Relaxed surfaces of HfNb4C4 (I4/m)

Miller indices refer to the conventional cell with roughly a = 7.1 Å, c = 4.5 Å. A slab's termination, or an adsorbate's site, needn't be the most stable one. Unless it was free, the lattice is the bulk crystal's, which may come from another functional.

A (001) slab (16 C, 4 Hf and 16 Nb atoms), relaxed in RPBE:
36
Lattice="7.1979 0 0 0 7.1979 0 0 0 21.744" pbc="T T F"
C 5.005 0.759 7.422
C 0.759 2.193 7.422
C 6.438 5.005 7.422
C 2.193 6.438 7.422
Hf 0 0 7.568
Nb 2.772 1.299 7.641
Nb 5.899 2.772 7.641
Nb 1.299 4.426 7.641
Nb 4.426 5.899 7.641
C 2.877 1.41 9.736
C 5.788 2.877 9.736
Hf 3.599 3.599 9.744
C 1.41 4.321 9.736
C 4.321 5.788 9.736
Nb 4.95 0.774 9.797
Nb 0.774 2.248 9.797
Nb 6.424 4.95 9.797
Nb 2.248 6.424 9.797
Nb 2.825 1.351 11.947
Nb 5.847 2.825 11.947
Nb 1.351 4.373 11.947
Nb 4.373 5.847 11.947
Hf 0 0 12
C 5.009 0.722 12.008
C 0.722 2.189 12.008
C 6.475 5.009 12.008
C 2.189 6.475 12.008
Nb 4.898 0.827 14.103
Nb 0.827 2.3 14.103
Nb 6.371 4.898 14.103
Nb 2.3 6.371 14.103
Hf 3.599 3.599 14.176
C 2.84 1.406 14.322
C 5.792 2.84 14.322
C 1.406 4.358 14.322
C 4.358 5.792 14.322

A (001) slab with O added as an adsorbate (16 C, 4 Hf, 16 Nb and 1 O atoms), relaxed in RPBE with the first 18 atoms held:
37
Lattice="7.1979 0 0 0 7.1979 0 0 0 21.744" pbc="T T F"
C 5.005 0.759 6.172
C 0.759 2.193 6.172
C 6.438 5.005 6.172
C 2.193 6.438 6.172
Hf 0 0 6.318
Nb 2.772 1.299 6.391
Nb 5.899 2.772 6.391
Nb 1.299 4.426 6.391
Nb 4.426 5.899 6.391
Nb 4.95 0.774 8.547
C 2.877 1.41 8.486
Nb 0.774 2.248 8.547
C 5.788 2.877 8.486
Hf 3.599 3.599 8.494
C 1.41 4.321 8.486
Nb 6.424 4.95 8.547
C 4.321 5.788 8.486
Nb 2.248 6.424 8.547
Nb 2.829 1.357 10.697
Nb 5.841 2.829 10.697
Nb 1.357 4.369 10.697
Nb 4.369 5.841 10.697
Hf 0 0 10.797
C 5.014 0.726 10.761
C 0.726 2.184 10.761
C 6.472 5.013 10.761
C 2.185 6.472 10.76
Nb 4.903 0.838 12.847
Nb 0.839 2.295 12.847
Nb 6.36 4.903 12.847
Nb 2.294 6.359 12.847
O 0.002 0 12.918
Hf 3.599 3.599 12.931
C 2.855 1.413 13.067
C 5.785 2.855 13.067
C 1.413 4.343 13.067
C 4.343 5.785 13.067
